Relaxed point defects in SbB3S6 (P-1)

Each is one defect in a periodic cell, named by the atoms that it adds and removes. Nearby atoms may have rearranged, and its site needn't be the most stable one. Unless it was free, the lattice is the bulk crystal's, which may come from another functional.

One S vacancy (B18S35Sb6, charge +2), loosely relaxed in r2SCAN+rVV10:
59
Lattice="-6.8749 7.4968 0.0012 1.4627 1.9123 -10.1669 -11.4464 -7.5275 0.0139" pbc="T T T"
B -13.999 -0.156 -9.802
B -1.876 -0.246 -9.748
S -6.396 0.847 -9.347
S -12.618 0.725 -9.019
S -3.943 6.59 -8.967
S -7.229 7.889 -9.016
S -3.318 -0.825 -8.804
S -1.326 3.965 -8.7
S -7.568 4.073 -8.603
Sb -10.443 -4.359 -8.496
S -6.979 -3.341 -8.5
Sb -5.13 3.658 -8.165
Sb -11.221 3.646 -7.954
B -8.031 -2.023 -7.608
B -6.52 0.62 -7.49
S -9.755 -2.238 -7.304
B -0.545 0.654 -7.223
B -12.875 0.814 -7.22
B -3.596 6.367 -7.201
B -2.801 -1.143 -7.089
S -7.327 -0.689 -6.563
S -5.703 1.866 -6.507
S -10.975 -5.596 -6.433
S -11.944 2.048 -6.267
S -4.616 5.166 -6.302
S -13.879 -0.245 -6.156
S -10.651 5.125 -6.153
S -1.541 -0.35 -6.091
S -3.133 2.334 -3.976
S -9.002 2.086 -3.901
S -12.439 -3.064 -3.842
S -10.972 -0.15 -3.784
S -4.93 -0.088 -3.794
S -15.303 2.293 -3.826
S -6.835 4.203 -3.768
S -6.209 -3.186 -3.705
S -5.715 7.424 -3.748
B -13.394 -4.332 -2.939
B -4.056 1.205 -2.901
B -7.863 3.021 -2.862
B -7.261 -4.319 -2.783
B -16.256 1.14 -2.811
B -10.057 1.087 -2.831
Sb -12.197 -1.409 -2.095
Sb -6.414 5.823 -1.983
Sb -5.626 -1.558 -1.949
S -15.449 -2.138 -1.445
S -10.188 5.238 -1.389
S -12.921 -4.623 -1.208
S -10.052 -2.684 -1.082
S -4.284 1.324 -1.101
S -7.55 2.839 -1.083
S -6.964 -4.466 -0.978
S -16.492 1.209 -0.998
S -10.338 1.202 -1.038
B -2.849 2.103 -0.348
B -8.383 -5.263 -0.231
B -8.971 2.098 -0.245
B -9.142 -1.785 -0.042

One S vacancy (B18S35Sb6, charge -2), loosely relaxed in r2SCAN+rVV10:
59
Lattice="-6.8749 7.4968 0.0012 1.4627 1.9123 -10.1669 -11.4464 -7.5275 0.0139" pbc="T T T"
B -1.861 -0.216 -9.888
B -14.046 -0.217 -9.746
B -8.19 -0.545 -9.406
S -6.688 0.551 -9.239
S -7.266 8.066 -9.191
S -3.213 -0.973 -8.966
S -12.62 0.598 -9.009
S -4.002 6.608 -8.861
S -1.511 3.876 -8.748
S -6.538 -3.139 -8.556
S -7.466 4.081 -8.553
Sb -10.452 -3.843 -8.454
Sb -5.025 3.509 -8.177
Sb -10.965 3.375 -8.138
B -8.771 -0.979 -7.921
B -6.614 0.673 -7.45
B -0.551 0.816 -7.391
S -10.283 -1.805 -7.208
B -12.789 0.704 -7.198
B -9.57 6.283 -7.234
B -3.517 6.276 -7.138
S -10.935 -5.498 -6.57
S -7.78 -0.324 -6.508
S -5.528 1.805 -6.525
S -1.586 -0.157 -6.268
S -11.794 1.9 -6.32
S -10.344 4.945 -6.318
S -4.413 4.971 -6.278
S -13.766 -0.375 -6.117
S -3.095 2.257 -4
S -6.243 -3.138 -3.855
S -5.036 -0.075 -3.872
S -8.997 2.138 -3.86
S -15.326 2.29 -3.836
S -12.453 -3.095 -3.744
S -10.784 -0.278 -3.67
S -6.917 4.337 -3.726
S -5.756 7.497 -3.639
B -4.122 1.183 -2.974
B -13.398 -4.375 -2.915
B -7.207 -4.326 -2.89
B -9.952 1.026 -2.785
B -7.894 3.103 -2.83
B -16.195 1.163 -2.711
Sb -5.732 -1.582 -2.019
Sb -6.435 5.893 -1.884
Sb -11.875 -1.6 -1.843
S -10.234 5.311 -1.54
S -15.512 -2.24 -1.392
S -13.019 -4.742 -1.177
S -4.438 1.316 -1.192
S -13.617 2.999 -1.153
S -7.564 2.948 -1.056
S -9.979 -2.891 -1.009
S -10.23 1.162 -0.994
S -16.23 1.173 -0.91
B -2.999 2.028 -0.373
B -8.09 -5.231 -0.162
B -8.917 2.1 -0.187

One S vacancy (B18S35Sb6, charge +1, atomic moments summing to 0.7 μB), loosely relaxed in r2SCAN+rVV10:
59
Lattice="-6.8749 7.4968 0.0012 1.4627 1.9123 -10.1669 -11.4464 -7.5275 0.0139" pbc="T T T"
B -13.994 -0.159 -9.806
B -1.994 -0.158 -9.773
B -7.961 -0.611 -9.478
S -7.058 0.912 -9.183
S -7.34 8.027 -9.101
S -12.596 0.697 -9.021
S -3.982 6.664 -8.974
S -3.424 -0.721 -8.799
S -1.374 4.044 -8.658
S -7.619 4.202 -8.651
S -6.964 -3.353 -8.576
Sb -10.441 -4.196 -8.509
Sb -5.205 3.666 -8.185
B -7.997 -1.687 -8.044
Sb -11.251 3.68 -7.971
S -9.69 -2.12 -7.372
B -6.626 0.715 -7.414
B -0.581 0.753 -7.299
B -12.873 0.824 -7.225
B -3.616 6.401 -7.217
B -2.842 -1.074 -7.114
S -7.153 -0.794 -6.594
S -10.973 -5.538 -6.49
S -5.753 1.97 -6.47
S -11.942 2.061 -6.272
S -4.627 5.182 -6.343
S -1.545 -0.281 -6.157
S -13.888 -0.231 -6.164
S -10.639 5.163 -6.166
S -8.798 1.948 -3.945
S -3.092 2.297 -3.933
S -8.486 -5.145 -3.848
S -12.278 -3.2 -3.757
S -6.77 4.198 -3.809
S -5.656 7.387 -3.8
S -6.335 -3.054 -3.722
S -10.549 -0.467 -3.708
S -5.057 0.006 -3.742
B -13.315 -4.409 -2.895
B -9.85 0.957 -2.856
B -16.203 1.098 -2.852
B -4.096 1.24 -2.857
B -7.788 3.012 -2.904
B -7.282 -4.29 -2.819
Sb -11.841 -1.606 -1.956
Sb -6.364 5.818 -2.005
Sb -5.799 -1.484 -1.914
S -15.407 -2.202 -1.445
S -10.352 5.292 -1.41
S -12.905 -4.716 -1.151
S -10.328 1.266 -1.125
S -4.342 1.38 -1.06
S -7.57 2.934 -1.102
S -13.742 2.956 -1.055
S -9.921 -2.952 -0.972
S -16.35 1.071 -1.037
B -8.269 -5.352 -0.276
B -2.892 2.121 -0.3
B -8.999 2.175 -0.296

One S vacancy (B18S35Sb6, charge -1, atomic moments summing to 0.4 μB), loosely relaxed in r2SCAN+rVV10:
59
Lattice="-6.8749 7.4968 0.0012 1.4627 1.9123 -10.1669 -11.4464 -7.5275 0.0139" pbc="T T T"
B -1.9 -0.194 -9.883
B -14.03 -0.225 -9.77
B -8.188 -0.473 -9.344
S -0.442 0.617 -9.197
S -6.723 0.66 -9.161
S -12.569 0.552 -9.044
S -3.287 -0.879 -8.945
S -4.014 6.677 -8.871
S -1.514 3.966 -8.762
S -6.572 -3.362 -8.596
S -7.465 4.163 -8.565
Sb -10.481 -3.88 -8.467
Sb -11.07 3.493 -8.14
Sb -5.066 3.569 -8.148
B -8.76 -0.966 -7.86
B -6.68 0.783 -7.37
B -0.585 0.822 -7.392
B -12.757 0.707 -7.24
B -9.626 6.33 -7.23
S -10.146 -1.946 -7.094
B -14.975 -1.195 -7.139
S -11.038 -5.442 -6.559
S -7.829 -0.241 -6.438
S -11.766 1.919 -6.352
S -5.611 1.92 -6.437
S -1.531 -0.248 -6.27
S -10.515 5.051 -6.306
S -4.481 5.074 -6.278
S -13.74 -0.347 -6.143
S -3.062 2.237 -4.012
S -6.273 -3.146 -3.851
S -5.024 -0.089 -3.873
S -9.028 2.145 -3.855
S -15.321 2.265 -3.855
S -6.904 4.301 -3.76
S -12.352 -3.153 -3.744
S -5.749 7.453 -3.69
S -10.745 -0.324 -3.649
B -4.095 1.168 -2.982
B -13.344 -4.412 -2.936
B -7.197 -4.369 -2.895
B -9.942 1.008 -2.771
B -16.189 1.111 -2.767
B -7.888 3.086 -2.845
Sb -5.738 -1.592 -2.034
Sb -6.426 5.853 -1.92
Sb -11.838 -1.654 -1.816
S -10.253 5.276 -1.528
S -15.502 -2.285 -1.412
S -12.973 -4.767 -1.194
S -4.401 1.304 -1.198
S -13.561 2.883 -1.17
S -7.52 2.916 -1.077
S -9.884 -2.848 -0.964
S -16.235 1.105 -0.957
S -10.204 1.152 -0.976
B -2.976 2.05 -0.391
B -14.903 2.096 -0.236
B -8.892 2.114 -0.202

One B vacancy (B17S36Sb6, charge -3), loosely relaxed in r2SCAN+rVV10:
59
Lattice="-6.8749 7.4968 0.0012 1.4627 1.9123 -10.1669 -11.4464 -7.5275 0.0139" pbc="T T T"
B -14.048 -0.238 -9.962
B -1.954 -0.188 -9.896
S -12.572 0.522 -9.256
S -0.535 0.648 -9.181
S -3.991 6.563 -9.087
S -3.36 -0.901 -8.995
S -6.575 0.951 -8.901
S -9.442 -1.249 -8.778
S -6.641 -3.514 -8.651
S -7.518 4.293 -8.741
S -1.264 4.165 -8.57
Sb -11.122 3.496 -8.288
Sb -10.208 -3.753 -8.224
Sb -5.317 3.253 -8.181
B -12.737 0.645 -7.449
B -0.647 0.752 -7.359
B -2.875 -1.208 -7.272
B -3.603 6.305 -7.319
B -6.854 0.908 -7.16
B -8.888 -1.344 -7.1
S -11.654 1.791 -6.562
S -11.062 -5.639 -6.479
S -10.685 5.011 -6.389
S -4.616 5.17 -6.417
S -13.795 -0.308 -6.35
S -1.652 -0.343 -6.292
S -9.554 -2.733 -6.109
S -7.758 -0.296 -6.133
S -6.086 2.229 -6.137
S -9.154 2.292 -3.973
S -8.582 -5.197 -3.885
S -10.645 -0.335 -3.861
S -12.073 -3.431 -3.825
S -2.996 2.217 -3.848
S -7.1 4.508 -3.82
S -6.466 -2.995 -3.736
S -6.031 7.598 -3.687
S -5.131 0.121 -3.637
B -7.98 3.195 -2.959
B -13.167 -4.481 -2.863
B -9.93 1.017 -2.938
B -16.412 1.258 -2.812
B -7.729 -3.99 -2.709
B -4.046 1.246 -2.739
Sb -11.09 -2.01 -2.043
Sb -5.86 -1.526 -1.922
Sb -6.483 5.958 -1.934
S -8.865 -2.818 -1.609
S -15.542 -2.188 -1.614
S -10.324 5.297 -1.537
S -13.603 2.583 -1.314
S -7.507 2.901 -1.235
S -12.805 -4.663 -1.099
S -10.15 1.086 -1.13
S -9.626 -6.211 -0.991
S -4.197 1.367 -0.938
B -8.899 2.132 -0.362
B -14.98 2.025 -0.295
B -2.759 2.18 -0.192

One B vacancy (B17S36Sb6, charge -2, atomic moments summing to 0.6 μB), relaxed in r2SCAN+rVV10:
59
Lattice="-6.8749 7.4968 0.0012 1.4627 1.9123 -10.1669 -11.4464 -7.5275 0.0139" pbc="T T T"
B -13.997 -0.26 -9.986
B -1.985 -0.171 -9.914
S -12.52 0.475 -9.248
S -0.533 0.646 -9.221
S -3.95 6.533 -9.115
S -3.391 -0.856 -8.985
S -7.129 0.752 -8.834
S -9.08 -1.042 -8.731
S -13.499 3.924 -8.655
S -7.523 4.29 -8.738
S -1.236 4.135 -8.556
Sb -11.103 3.489 -8.274
Sb -10.237 -3.873 -8.165
Sb -5.277 3.383 -8.161
B -12.728 0.626 -7.448
B -0.621 0.731 -7.411
B -3.539 6.258 -7.369
B -2.867 -1.19 -7.279
B -6.978 0.832 -7.084
B -8.857 -1.294 -6.998
S -10.963 -5.692 -6.525
S -11.681 1.789 -6.545
S -13.788 -0.355 -6.355
S -10.657 5.025 -6.382
S -4.529 5.069 -6.448
S -1.62 -0.323 -6.313
S -5.991 2.113 -6.221
S -9.751 -2.636 -6.139
S -7.766 -0.327 -5.922
S -9.216 2.339 -3.966
S -8.554 -5.176 -3.9
S -10.786 -0.241 -3.855
S -7.072 4.479 -3.855
S -12.127 -3.393 -3.836
S -2.985 2.213 -3.828
S -6.443 -2.993 -3.743
S -5.935 7.558 -3.738
S -5.141 0.148 -3.625
B -7.995 3.202 -2.977
B -10.002 1.073 -2.93
B -13.169 -4.467 -2.843
B -16.369 1.252 -2.841
B -7.725 -3.962 -2.717
B -4.044 1.252 -2.722
Sb -11.131 -1.958 -2.064
Sb -6.447 5.946 -1.976
Sb -5.891 -1.521 -1.928
S -8.897 -2.783 -1.647
S -15.493 -2.201 -1.631
S -10.352 5.307 -1.545
S -13.603 2.645 -1.301
S -7.514 2.912 -1.252
S -12.783 -4.663 -1.082
S -10.173 1.119 -1.115
S -9.603 -6.208 -1.019
S -4.187 1.362 -0.916
B -8.897 2.144 -0.371
B -14.965 2.026 -0.303
B -2.732 2.156 -0.192

One B vacancy (B17S36Sb6, charge -4, atomic moments summing to 0.4 μB), relaxed in r2SCAN+rVV10:
59
Lattice="-6.8749 7.4968 0.0012 1.4627 1.9123 -10.1669 -11.4464 -7.5275 0.0139" pbc="T T T"
B -14.104 -0.268 -9.97
B -1.948 -0.23 -9.919
S -12.615 0.518 -9.304
S -0.549 0.651 -9.207
S -4.017 6.534 -9.055
S -3.347 -0.938 -9
S -6.622 0.967 -8.858
S -9.439 -1.22 -8.75
S -7.446 4.4 -8.756
S -6.59 -3.519 -8.652
S -1.25 4.16 -8.556
Sb -11.046 3.51 -8.322
Sb -10.192 -3.749 -8.229
Sb -5.274 3.205 -8.151
B -12.727 0.649 -7.494
B -0.648 0.761 -7.388
B -9.728 6.28 -7.278
B -3.581 6.286 -7.292
B -8.866 -1.359 -7.078
B -6.82 0.874 -7.106
S -11.59 1.762 -6.632
S -11.032 -5.649 -6.516
S -13.776 -0.273 -6.364
S -10.64 4.986 -6.394
S -1.668 -0.297 -6.302
S -4.511 5.126 -6.349
S -9.535 -2.764 -6.11
S -7.719 -0.352 -6.094
S -5.991 2.137 -6.075
S -9.224 2.312 -3.982
S -8.589 -5.194 -3.866
S -10.734 -0.3 -3.865
S -7.162 4.55 -3.904
S -12.124 -3.406 -3.834
S -3.025 2.228 -3.827
S -6.476 -2.99 -3.734
S -6.022 7.595 -3.689
S -5.169 0.142 -3.605
B -8.026 3.237 -3.011
B -13.187 -4.464 -2.855
B -9.954 1.021 -2.916
B -16.41 1.244 -2.801
B -7.74 -3.975 -2.698
B -4.075 1.261 -2.713
Sb -11.089 -1.959 -2.054
Sb -6.585 5.928 -1.96
Sb -5.89 -1.534 -1.903
S -8.871 -2.819 -1.585
S -15.629 -2.241 -1.619
S -10.344 5.297 -1.559
S -13.588 2.602 -1.316
S -7.52 2.968 -1.308
S -12.818 -4.66 -1.093
S -10.047 1.008 -1.121
S -16.472 1.27 -0.977
S -4.216 1.368 -0.911
B -8.918 2.238 -0.362
B -14.955 2.026 -0.294
B -2.768 2.175 -0.179

One interstitial S atom (B18S37Sb6, charge -2), loosely relaxed in r2SCAN+rVV10:
61
Lattice="-6.8749 7.4968 0.0012 1.4627 1.9123 -10.1669 -11.4464 -7.5275 0.0139" pbc="T T T"
B -1.901 -0.261 -9.889
B -7.911 -0.219 -9.899
B -13.948 -0.184 -9.719
S -0.487 0.601 -9.172
S -6.594 0.784 -9.168
S -9.308 -0.984 -9.107
S -12.38 0.372 -9.121
S -3.288 -1.019 -9.013
S -6.713 -2.95 -8.85
S -1.382 4 -8.669
S -3.931 6.81 -8.735
S -7.393 4.168 -8.479
Sb -10.344 -3.908 -8.143
Sb -4.963 3.613 -8.108
Sb -11.451 3.415 -8.044
B -0.649 0.735 -7.365
B -6.703 0.755 -7.347
B -9.734 6.249 -7.259
B -9.355 -0.716 -7.215
B -12.322 0.554 -7.182
B -14.741 -1.246 -7.087
S -10.471 0.76 -6.704
S -13.021 2.246 -6.623
S -11.094 -5.599 -6.445
S -10.02 -2.341 -6.36
S -5.578 1.88 -6.449
S -7.672 -0.346 -6.335
S -1.647 -0.323 -6.281
S -10.699 5.063 -6.314
S -13.259 -0.817 -6.227
S -4.364 5.062 -6.231
S -15.295 2.2 -4.017
S -6.232 -3.162 -3.947
S -3.048 2.2 -3.917
S -12.273 -3.262 -3.75
S -5.057 -0.059 -3.764
S -9.132 2.197 -3.749
S -6.919 4.276 -3.693
S -5.755 7.404 -3.733
S -11.176 -0.015 -3.557
B -14.025 3.051 -3.063
B -13.273 -4.482 -2.878
B -16.219 1.133 -2.882
B -4.055 1.129 -2.858
B -7.916 3.083 -2.765
B -10.119 1.133 -2.657
Sb -5.735 -1.707 -2.023
Sb -6.391 5.876 -1.881
Sb -11.721 -1.758 -1.849
S -9.303 -2.265 -1.558
S -10.22 5.226 -1.537
S -15.495 -2.247 -1.378
S -13.483 2.728 -1.366
S -12.85 -4.819 -1.151
S -4.262 1.227 -1.061
S -16.365 1.32 -1.09
S -7.481 2.872 -1.019
S -10.25 1.226 -0.845
B -8.081 -5.257 -0.414
B -2.831 2.02 -0.288
B -8.863 2.123 -0.111

One interstitial S atom (B18S37Sb6, charge -1, atomic moments summing to 0.7 μB), loosely relaxed in r2SCAN+rVV10:
61
Lattice="-6.8749 7.4968 0.0012 1.4627 1.9123 -10.1669 -11.4464 -7.5275 0.0139" pbc="T T T"
B -1.898 -0.247 -9.872
B -14.002 -0.161 -9.792
B -7.946 -0.21 -9.835
S -12.461 0.512 -9.223
S -0.483 0.609 -9.153
S -6.621 0.763 -9.1
S -9.34 -0.988 -9.011
S -3.302 -0.958 -8.975
S -6.805 -3.119 -8.761
S -3.954 6.795 -8.787
S -1.374 4.03 -8.667
S -7.403 4.192 -8.539
Sb -10.375 -3.935 -8.133
Sb -11.411 3.548 -8.053
Sb -5.003 3.612 -8.087
B -12.31 0.537 -7.321
B -0.638 0.733 -7.347
B -6.733 0.751 -7.277
B -14.731 -1.244 -7.153
B -2.86 -1.196 -7.23
B -9.249 -0.888 -7.113
S -10.429 0.723 -6.919
S -12.728 2.227 -6.472
S -11.087 -5.601 -6.423
S -5.689 1.942 -6.389
S -9.954 -2.442 -6.281
S -13.208 -0.823 -6.341
S -1.619 -0.33 -6.252
S -10.737 5.133 -6.287
S -4.349 5.093 -6.257
S -7.628 -0.422 -6.25
S -15.291 2.207 -3.972
S -6.253 -3.154 -3.867
S -3.031 2.2 -3.924
S -12.252 -3.27 -3.781
S -5.023 -0.069 -3.756
S -9.112 2.183 -3.812
S -6.945 4.303 -3.757
S -5.783 7.429 -3.754
S -11.107 -0.046 -3.635
B -7.18 -4.431 -2.984
B -13.259 -4.477 -2.891
B -16.243 1.129 -2.873
B -4.028 1.131 -2.854
B -7.908 3.087 -2.829
B -10.088 1.123 -2.713
Sb -5.722 -1.661 -1.98
Sb -11.738 -1.74 -1.923
Sb -6.444 5.878 -1.926
S -9.347 -2.289 -1.483
S -10.22 5.213 -1.516
S -15.543 -2.261 -1.441
S -13.552 2.746 -1.27
S -12.838 -4.775 -1.156
S -4.231 1.234 -1.057
S -16.416 1.279 -1.075
S -7.467 2.871 -1.081
S -10.242 1.226 -0.904
B -15.015 2.169 -0.364
B -2.808 2.045 -0.291
B -8.855 2.133 -0.174

One interstitial B atom (B19S36Sb6, charge +3), loosely relaxed in r2SCAN+rVV10:
61
Lattice="-6.8749 7.4968 0.0012 1.4627 1.9123 -10.1669 -11.4464 -7.5275 0.0139" pbc="T T T"
B -7.947 -0.26 -9.912
B -14.152 -0.239 -9.942
B -1.922 -0.202 -9.68
S -12.626 0.475 -9.264
S -6.593 0.707 -9.237
S -9.298 -1.026 -8.964
S -4.149 6.72 -9.008
S -0.558 0.711 -8.913
S -7.559 4.186 -8.843
S -1.533 4.23 -8.718
S -3.365 -0.744 -8.631
S -6.428 -3.406 -8.519
Sb -10.857 4.146 -8.548
Sb -5.149 3.679 -8.27
Sb -10.727 -3.91 -8.06
B -12.627 0.357 -7.477
B -6.665 0.78 -7.422
B -3.672 6.363 -7.298
B -8.881 -1.023 -7.22
B -0.751 0.833 -7.1
B -9.624 6.291 -6.933
S -11.13 1.109 -6.671
S -5.807 2.051 -6.508
S -4.681 5.191 -6.379
S -13.769 -0.402 -6.323
S -7.511 -0.397 -6.3
S -11.339 -5.368 -6.208
S -10.527 4.903 -6.243
S -10.118 -1.935 -6.102
S -1.52 -0.355 -5.97
B -10.93 -0.323 -5.556
S -9.068 2.099 -4.133
S -3.099 2.264 -4.014
S -12.286 -3.239 -3.888
S -7.077 4.392 -3.94
S -6.064 -3.323 -3.792
S -4.79 -0.213 -3.81
S -11.363 -0.009 -3.762
S -15.199 2.12 -3.797
S -5.836 7.532 -3.642
B -7.926 3.064 -3.084
B -10.123 1.191 -3.03
B -1.854 3.069 -3.031
B -3.958 1.102 -2.918
B -13.981 3.034 -2.855
B -16.218 1.109 -2.684
Sb -5.666 -1.662 -2.011
Sb -6.562 5.829 -2.001
Sb -11.849 -1.937 -1.897
S -9.467 -2.361 -1.555
S -15.616 -2.323 -1.567
S -7.482 2.757 -1.351
S -12.835 -4.702 -1.261
S -10.213 5.152 -1.284
S -10.343 1.249 -1.241
S -4.172 1.237 -1.11
S -13.652 2.914 -1.069
S -16.35 1.163 -0.861
B -8.926 2.108 -0.481
B -2.841 2.187 -0.377
B -14.96 2.058 -0.158

One interstitial B atom (B19S36Sb6, charge +2, atomic moments summing to 0.5 μB), relaxed in r2SCAN+rVV10:
61
Lattice="-6.8749 7.4968 0.0012 1.4627 1.9123 -10.1669 -11.4464 -7.5275 0.0139" pbc="T T T"
B -14.145 -0.196 -9.911
B -7.986 -0.176 -9.89
B -2.031 -0.369 -9.731
S -6.543 0.748 -9.34
S -12.638 0.533 -9.215
S -0.684 0.583 -9.038
S -4.162 6.799 -8.988
S -9.322 -0.849 -8.858
S -1.373 4.201 -8.762
S -3.454 -0.916 -8.664
S -7.498 4.12 -8.74
S -6.51 -3.399 -8.542
Sb -10.938 4.003 -8.481
Sb -5.031 3.775 -8.327
Sb -10.511 -4.094 -8.22
B -6.459 0.811 -7.529
B -12.677 0.473 -7.416
B -3.691 6.446 -7.273
B -0.757 0.689 -7.217
B -8.829 -0.788 -7.127
B -9.686 6.189 -6.963
S -5.413 1.979 -6.664
S -11.232 1.304 -6.62
S 0.202 1.966 -6.402
S -4.693 5.234 -6.39
S -13.825 -0.309 -6.284
S -7.332 -0.251 -6.343
S -10.586 4.827 -6.209
S -8.421 7.036 -6.05
S -9.962 -1.515 -5.809
B -10.882 -0.053 -5.409
S -3.009 2.2 -4.062
S -9.131 2.05 -4.013
S -12.224 -3.252 -3.932
S -4.724 -0.254 -3.854
S -7.044 4.277 -3.897
S -6.214 -3.282 -3.847
S -15.318 2.151 -3.819
S -11.589 0.191 -3.667
S -5.879 7.486 -3.638
B -13.231 -4.485 -3.066
B -3.886 1.058 -2.957
B -7.938 2.996 -3.011
B -7.209 -4.443 -2.887
B -10.232 1.203 -2.892
B -16.275 1.095 -2.699
Sb -5.71 -1.655 -2.068
Sb -6.55 5.769 -1.991
Sb -11.934 -1.937 -1.909
S -15.6 -2.324 -1.536
S -9.544 -2.335 -1.532
S -12.787 -4.715 -1.309
S -7.503 2.722 -1.273
S -10.345 4.973 -1.344
S -4.097 1.18 -1.154
S -10.371 1.232 -1.1
S -13.692 2.899 -1.114
S -16.382 1.138 -0.876
B -8.931 2.068 -0.373
B -2.773 2.138 -0.398
B -14.998 2.057 -0.19

One interstitial Sb atom (B18S36Sb7, charge +3), loosely relaxed in r2SCAN+rVV10:
61
Lattice="-6.8749 7.4968 0.0012 1.4627 1.9123 -10.1669 -11.4464 -7.5275 0.0139" pbc="T T T"
B -14.053 -0.324 -9.916
B -1.976 -0.24 -9.664
S -9.026 -1.196 -9.354
S -6.601 0.966 -9.423
S -12.497 0.389 -9.316
S -0.567 0.612 -8.933
S -4.021 6.725 -8.896
S -1.329 4.198 -8.803
S -3.415 -0.779 -8.623
S -7.466 4.343 -8.589
S -13.426 3.821 -8.407
Sb -10.529 -4.136 -8.265
Sb -10.971 4.057 -8.334
Sb -5.045 3.781 -8.184
B -8.608 -1.371 -7.618
B -6.628 0.864 -7.613
B -12.404 0.341 -7.523
B -14.885 -1.171 -7.2
B -0.707 0.773 -7.122
S -10.879 1.24 -6.968
B -2.839 -1.153 -6.901
S -9.632 -2.456 -6.564
S -7.367 -0.504 -6.625
S -5.771 2.024 -6.565
S -11.226 -5.439 -6.307
S -13.468 -0.443 -6.319
S -4.443 5.184 -6.27
S -10.699 5.043 -6.122
S -1.543 -0.361 -5.978
Sb -9.894 -0.021 -5.107
S -3.118 2.272 -4.074
S -12.333 -3.14 -3.973
S -4.876 -0.185 -3.809
S -7.166 4.236 -3.848
S -6.241 -3.286 -3.691
S -15.279 2.094 -3.708
S -9.612 2.374 -3.738
S -5.832 7.409 -3.607
S -11.854 0.367 -3.414
B -13.29 -4.433 -3.112
B -3.975 1.122 -2.957
B -8.085 3.044 -2.891
B -7.269 -4.419 -2.724
B -16.243 1.003 -2.63
B -10.606 1.404 -2.553
Sb -5.694 -1.611 -1.961
Sb -11.949 -1.877 -1.922
Sb -6.514 5.712 -1.949
S -9.451 -1.934 -1.837
S -15.585 -2.451 -1.539
S -12.76 -4.753 -1.389
S -10.265 5.136 -1.282
S -7.551 2.642 -1.217
S -4.138 1.248 -1.15
S -6.978 -4.484 -0.924
S -16.338 0.962 -0.809
S -10.517 1.368 -0.784
B -2.738 2.134 -0.455
B -8.991 2.182 -0.2
B -15.029 1.942 -0.064
B -9.316 -2.003 -0.019

One interstitial Sb atom (B18S36Sb7, charge +2, atomic moments summing to 0.5 μB), relaxed in r2SCAN+rVV10:
61
Lattice="-6.8749 7.4968 0.0012 1.4627 1.9123 -10.1669 -11.4464 -7.5275 0.0139" pbc="T T T"
B -7.848 -0.105 -10.147
B -14.1 -0.344 -9.95
B -2.035 -0.277 -9.682
S -6.595 0.931 -9.373
S -8.989 -1.237 -9.318
S -12.567 0.38 -9.322
S -0.611 0.562 -8.972
S -4.058 6.621 -8.964
S -1.167 4.21 -8.795
S -3.435 -0.9 -8.659
S -13.34 3.771 -8.483
S -7.404 4.299 -8.505
Sb -10.377 -4.291 -8.338
Sb -5.008 3.67 -8.159
Sb -10.893 3.837 -8.226
B -8.49 -1.501 -7.603
B -6.587 0.756 -7.563
B -12.565 0.436 -7.531
B -14.979 -1.164 -7.227
B -0.719 0.718 -7.163
B -2.867 -1.2 -6.932
S -11.067 1.294 -6.878
S -9.397 -2.748 -6.639
S -7.324 -0.585 -6.579
S -5.694 1.926 -6.537
S -11.15 -5.546 -6.369
S -13.694 -0.257 -6.321
S -4.443 5.141 -6.277
S -10.686 4.997 -6.094
S -1.614 -0.341 -5.995
Sb -10.387 -0.343 -5.155
S -3.091 2.33 -4.074
S -12.362 -3.023 -3.955
S -4.858 -0.105 -3.802
S -15.339 2.235 -3.763
S -7.176 4.303 -3.823
S -6.316 -3.149 -3.735
S -9.576 2.424 -3.687
S -5.797 7.453 -3.662
S -11.925 0.488 -3.25
B -13.271 -4.365 -3.112
B -3.942 1.186 -2.945
B -7.295 -4.325 -2.773
B -8.137 3.141 -2.834
B -16.225 1.07 -2.7
B -10.538 1.467 -2.507
Sb -5.737 -1.522 -1.976
Sb -6.52 5.795 -1.979
Sb -11.959 -1.815 -1.861
S -9.477 -1.899 -1.797
S -15.603 -2.435 -1.578
S -12.703 -4.715 -1.412
S -10.344 5.163 -1.309
S -7.55 2.785 -1.155
S -4.078 1.306 -1.135
S -13.782 3.033 -0.997
S -16.249 0.971 -0.882
S -10.444 1.407 -0.73
B -2.655 2.162 -0.444
B -14.94 1.952 -0.136
B -8.938 2.224 -0.13

S in place of one B atom (B17S37Sb6, charge +1), loosely relaxed in r2SCAN+rVV10:
60
Lattice="-6.8749 7.4968 0.0012 1.4627 1.9123 -10.1669 -11.4464 -7.5275 0.0139" pbc="T T T"
B -14.106 -0.189 -9.851
B -1.854 -0.234 -9.867
B -7.954 -0.194 -9.846
S -0.453 0.647 -9.149
S -12.708 0.685 -9.127
S -6.554 0.663 -9.098
S -9.371 -0.902 -8.962
S -3.259 -0.937 -8.96
S -4.044 6.585 -8.985
S -7.412 4.187 -8.707
S -6.62 -3.252 -8.636
S -1.374 4.133 -8.63
Sb -10.43 -3.937 -8.186
Sb -5.059 3.547 -8.166
Sb -11.122 3.553 -8.151
B -12.887 0.787 -7.317
B -6.747 0.76 -7.295
B -0.605 0.753 -7.343
B -8.923 -1.191 -7.225
B -9.663 6.298 -7.222
B -3.61 6.34 -7.236
S -11.043 -5.576 -6.437
S -11.902 1.984 -6.405
S -5.79 1.987 -6.388
S -9.902 -2.425 -6.327
S -10.607 5.062 -6.299
S -4.561 5.107 -6.326
S -13.861 -0.283 -6.228
S -7.701 -0.342 -6.219
S -1.567 -0.313 -6.243
S -9.195 2.235 -3.983
S -8.584 -5.029 -3.914
S -3.068 2.219 -3.919
S -6.91 4.253 -3.904
S -12.313 -3.216 -3.818
S -6.213 -3.208 -3.82
S -11.093 -0.094 -3.76
S -5.01 -0.084 -3.725
S -6.006 7.529 -3.67
B -7.921 3.031 -3.016
B -13.306 -4.424 -2.907
B -7.172 -4.441 -2.94
B -10.112 1.127 -2.875
S -15.811 0.752 -2.767
B -4.024 1.135 -2.828
Sb -11.754 -1.681 -1.981
Sb -5.66 -1.679 -1.954
Sb -6.527 5.642 -1.939
S -15.552 -2.225 -1.506
S -9.366 -2.224 -1.488
S -10.168 5.207 -1.509
S -13.535 2.508 -1.273
S -7.427 2.75 -1.288
S -12.893 -4.652 -1.155
S -10.249 1.237 -1.065
S -4.205 1.227 -1.022
S -9.677 -6.038 -0.922
B -8.845 2.105 -0.341
B -2.822 2.113 -0.275
B -14.991 2.091 -0.24
